Relaxed structures from a DFT study of CH3O adsorbed on Ru(0001) precovered with 11.8 O per nm²

They can include metastable forms and reference structures, such as a clean host or a free molecule. Learned potentials proposed many of the starting structures, and made any amorphous part.

A slab (CH3O13Ru64), relaxed in rev-vdW-DF2 with the first 32 atoms held:
81
Lattice="10.8425 0 0 -5.4212 9.3898 0 0 0 22.5" pbc="T T F"
Ru 0 1.565 6
Ru 2.711 1.565 6
Ru 5.421 1.565 6
Ru 8.132 1.565 6
Ru -1.355 3.912 6
Ru 1.355 3.912 6
Ru 4.066 3.912 6
Ru 6.777 3.912 6
Ru -2.711 6.26 6
Ru 0 6.26 6
Ru 2.711 6.26 6
Ru 5.421 6.26 6
Ru -4.066 8.607 6
Ru -1.355 8.607 6
Ru 1.355 8.607 6
Ru 4.066 8.607 6
Ru 1.355 0.783 8.138
Ru 4.066 0.783 8.138
Ru 6.777 0.783 8.138
Ru 9.487 0.783 8.138
Ru 0 3.13 8.138
Ru 2.711 3.13 8.138
Ru 5.421 3.13 8.138
Ru 8.132 3.13 8.138
Ru -1.355 5.477 8.138
Ru 1.355 5.477 8.138
Ru 4.066 5.477 8.138
Ru 6.777 5.477 8.138
Ru -2.711 7.825 8.138
Ru 0 7.825 8.138
Ru 2.711 7.825 8.138
Ru 5.421 7.825 8.138
Ru -0.003 1.585 10.246
Ru 8.125 1.581 10.245
Ru 2.692 6.252 10.246
Ru 5.431 6.253 10.244
Ru -4.055 8.602 10.244
Ru 1.338 8.606 10.245
Ru 2.701 1.564 10.271
Ru 5.42 1.565 10.268
Ru -1.357 3.905 10.284
Ru 1.334 3.925 10.285
Ru 4.062 3.921 10.271
Ru 6.786 3.927 10.285
Ru -2.725 6.268 10.283
Ru 0.006 6.265 10.284
Ru -1.363 8.592 10.285
Ru 4.06 8.611 10.313
Ru 9.484 0.748 12.408
Ru 1.327 0.768 12.385
Ru 6.799 0.769 12.383
Ru 4.064 0.876 12.399
Ru 2.782 3.089 12.404
Ru 5.339 3.085 12.399
Ru 4.064 5.509 12.385
Ru 2.739 7.845 12.408
Ru 5.39 7.843 12.405
Ru 0.012 3.113 12.485
Ru 8.114 3.111 12.484
Ru -1.359 5.48 12.5
Ru 1.376 5.475 12.485
Ru 6.751 5.477 12.484
Ru -2.723 7.848 12.484
Ru 0.008 7.85 12.485
O 6.647 3.841 13.649
O -1.358 8.755 13.649
O 0.014 1.507 13.667
O 8.111 1.507 13.667
O 1.477 3.842 13.656
O -1.359 3.896 13.696
O -2.728 6.27 13.699
O 0.012 6.271 13.696
O 2.768 6.277 13.667
O 5.36 6.275 13.669
O -4.11 8.653 13.669
O 1.395 8.654 13.667
O 4.066 2.347 13.921
C 4.077 2.34 15.359
H 3.161 1.841 15.707
H 4.969 1.792 15.693
H 4.108 3.382 15.707

A slab (CH3O13Ru64), relaxed in rev-vdW-DF2 with the first 32 atoms held:
81
Lattice="10.8425 0 0 -5.4212 9.3898 0 0 0 22.5" pbc="T T F"
Ru 0 1.565 6
Ru 2.711 1.565 6
Ru 5.421 1.565 6
Ru 8.132 1.565 6
Ru -1.355 3.912 6
Ru 1.355 3.912 6
Ru 4.066 3.912 6
Ru 6.777 3.912 6
Ru -2.711 6.26 6
Ru 0 6.26 6
Ru 2.711 6.26 6
Ru 5.421 6.26 6
Ru -4.066 8.607 6
Ru -1.355 8.607 6
Ru 1.355 8.607 6
Ru 4.066 8.607 6
Ru 1.355 0.783 8.138
Ru 4.066 0.783 8.138
Ru 6.777 0.783 8.138
Ru 9.487 0.783 8.138
Ru 0 3.13 8.138
Ru 2.711 3.13 8.138
Ru 5.421 3.13 8.138
Ru 8.132 3.13 8.138
Ru -1.355 5.477 8.138
Ru 1.355 5.477 8.138
Ru 4.066 5.477 8.138
Ru 6.777 5.477 8.138
Ru -2.711 7.825 8.138
Ru 0 7.825 8.138
Ru 2.711 7.825 8.138
Ru 5.421 7.825 8.138
Ru 2.707 1.555 10.247
Ru -4.059 8.615 10.247
Ru -0.002 1.566 10.291
Ru 5.422 1.552 10.26
Ru 8.117 1.552 10.262
Ru -1.351 3.932 10.262
Ru 1.341 3.929 10.262
Ru 4.059 3.911 10.268
Ru 6.771 3.916 10.261
Ru -0.008 6.249 10.263
Ru -2.699 6.265 10.26
Ru 2.688 6.273 10.288
Ru 5.419 6.266 10.268
Ru -1.368 8.615 10.312
Ru 1.361 8.619 10.263
Ru 4.044 8.611 10.262
Ru 4.057 0.78 12.41
Ru 2.706 3.136 12.402
Ru 8.126 3.133 12.389
Ru 5.415 3.218 12.391
Ru 4.144 5.432 12.393
Ru 6.697 5.44 12.391
Ru -2.713 7.834 12.41
Ru -0.03 7.842 12.423
Ru 5.414 7.826 12.402
Ru 1.387 0.764 12.47
Ru 6.752 0.796 12.466
Ru 9.476 0.777 12.492
Ru -0.001 3.142 12.492
Ru -1.379 5.492 12.466
Ru 1.36 5.462 12.481
Ru 2.726 7.829 12.481
O 5.379 1.655 13.623
O 2.817 6.199 13.63
O -2.809 6.252 13.623
O 0.015 1.556 13.671
O 2.773 1.576 13.673
O 8.078 1.627 13.678
O -1.436 3.928 13.677
O 1.42 3.908 13.701
O -0.038 6.314 13.68
O -4.045 8.547 13.674
O 1.289 8.613 13.68
O 4.102 8.553 13.701
O 5.421 4.694 13.919
C 5.397 4.705 15.358
H 4.492 4.179 15.692
H 6.3 4.191 15.719
H 5.385 5.751 15.695

A slab (CH3O13Ru64), relaxed in rev-vdW-DF2 with the first 32 atoms held:
81
Lattice="10.8425 0 0 -5.4212 9.3898 0 0 0 22.5" pbc="T T F"
Ru 0 1.565 6
Ru 2.711 1.565 6
Ru 5.421 1.565 6
Ru 8.132 1.565 6
Ru -1.355 3.912 6
Ru 1.355 3.912 6
Ru 4.066 3.912 6
Ru 6.777 3.912 6
Ru -2.711 6.26 6
Ru 0 6.26 6
Ru 2.711 6.26 6
Ru 5.421 6.26 6
Ru -4.066 8.607 6
Ru -1.355 8.607 6
Ru 1.355 8.607 6
Ru 4.066 8.607 6
Ru 1.355 0.783 8.138
Ru 4.066 0.783 8.138
Ru 6.777 0.783 8.138
Ru 9.487 0.783 8.138
Ru 0 3.13 8.138
Ru 2.711 3.13 8.138
Ru 5.421 3.13 8.138
Ru 8.132 3.13 8.138
Ru -1.355 5.477 8.138
Ru 1.355 5.477 8.138
Ru 4.066 5.477 8.138
Ru 6.777 5.477 8.138
Ru -2.711 7.825 8.138
Ru 0 7.825 8.138
Ru 2.711 7.825 8.138
Ru 5.421 7.825 8.138
Ru -0.009 1.586 10.242
Ru 5.415 1.583 10.247
Ru -1.342 3.905 10.241
Ru 1.333 3.91 10.242
Ru -1.374 8.604 10.246
Ru 1.366 8.601 10.245
Ru 2.703 1.57 10.302
Ru 8.124 1.568 10.304
Ru 4.073 3.913 10.269
Ru 6.761 3.916 10.272
Ru -2.722 6.271 10.271
Ru -0.006 6.265 10.304
Ru 2.706 6.27 10.268
Ru 5.417 6.263 10.284
Ru -4.063 8.601 10.269
Ru 4.055 8.606 10.268
Ru 1.378 0.813 12.414
Ru 4.048 0.793 12.424
Ru 6.793 0.789 12.425
Ru 9.459 0.816 12.416
Ru 2.696 3.096 12.415
Ru 8.145 3.096 12.415
Ru -1.319 5.483 12.415
Ru 1.313 5.485 12.417
Ru 0.002 7.808 12.425
Ru -0.005 3.133 12.453
Ru 5.417 3.098 12.459
Ru 4.065 5.476 12.486
Ru 6.774 5.479 12.491
Ru -2.685 7.845 12.459
Ru 2.677 7.844 12.46
Ru 5.422 7.827 12.486
O 5.421 1.54 13.666
O 0 1.567 13.658
O 4.024 3.849 13.666
O 6.814 3.849 13.662
O -1.357 3.913 13.664
O 1.353 3.912 13.658
O -2.637 6.259 13.661
O 2.638 6.257 13.661
O -1.334 8.62 13.666
O 1.334 8.619 13.676
O -4.032 8.676 13.665
O 4.032 8.673 13.661
O 5.417 6.263 13.899
C 5.414 6.265 15.339
H 5.401 5.22 15.676
H 4.514 6.801 15.671
H 6.326 6.778 15.675

A slab (CH3O13Ru64), relaxed in rev-vdW-DF2 with the first 32 atoms held:
81
Lattice="10.8425 0 0 -5.4212 9.3898 0 0 0 22.5" pbc="T T F"
Ru 0 1.565 6
Ru 2.711 1.565 6
Ru 5.421 1.565 6
Ru 8.132 1.565 6
Ru -1.355 3.912 6
Ru 1.355 3.912 6
Ru 4.066 3.912 6
Ru 6.777 3.912 6
Ru -2.711 6.26 6
Ru 0 6.26 6
Ru 2.711 6.26 6
Ru 5.421 6.26 6
Ru -4.066 8.607 6
Ru -1.355 8.607 6
Ru 1.355 8.607 6
Ru 4.066 8.607 6
Ru 1.355 0.783 8.138
Ru 4.066 0.783 8.138
Ru 6.777 0.783 8.138
Ru 9.487 0.783 8.138
Ru 0 3.13 8.138
Ru 2.711 3.13 8.138
Ru 5.421 3.13 8.138
Ru 8.132 3.13 8.138
Ru -1.355 5.477 8.138
Ru 1.355 5.477 8.138
Ru 4.066 5.477 8.138
Ru 6.777 5.477 8.138
Ru -2.711 7.825 8.138
Ru 0 7.825 8.138
Ru 2.711 7.825 8.138
Ru 5.421 7.825 8.138
Ru 5.424 1.561 10.245
Ru 1.345 8.614 10.245
Ru 0.016 1.548 10.262
Ru 2.697 1.554 10.258
Ru 8.125 1.568 10.295
Ru -1.368 3.938 10.264
Ru 1.365 3.923 10.275
Ru 4.057 3.893 10.269
Ru 6.784 3.921 10.258
Ru -2.709 6.25 10.263
Ru -0.018 6.265 10.254
Ru 2.684 6.27 10.272
Ru 5.422 6.269 10.265
Ru -4.082 8.622 10.265
Ru -1.356 8.613 10.312
Ru 4.075 8.614 10.26
Ru 4.046 5.467 12.307
Ru 4.071 0.783 12.405
Ru 0.006 3.135 12.372
Ru 5.417 3.145 12.412
Ru 2.725 3.249 12.442
Ru 1.457 5.438 12.443
Ru -2.689 7.841 12.418
Ru 0 7.834 12.406
Ru 2.716 7.815 12.415
Ru 1.376 0.793 12.466
Ru 6.744 0.766 12.474
Ru 9.501 0.78 12.486
Ru 8.13 3.145 12.489
Ru -1.338 5.499 12.466
Ru 6.764 5.463 12.486
Ru 5.403 7.823 12.488
O 2.758 1.635 13.62
O 0.081 6.272 13.624
O 0.054 1.631 13.669
O 5.357 1.575 13.671
O 8.121 1.559 13.668
O -1.274 3.931 13.665
O 6.713 3.906 13.702
O 5.292 6.185 13.657
O -2.674 6.324 13.683
O -3.996 8.611 13.684
O 1.329 8.551 13.672
O 4.025 8.559 13.698
O 2.074 4.33 14.091
H 3.679 5.249 15.125
C 2.736 4.713 15.304
H 2.93 3.79 15.871
H 2.039 5.355 15.865
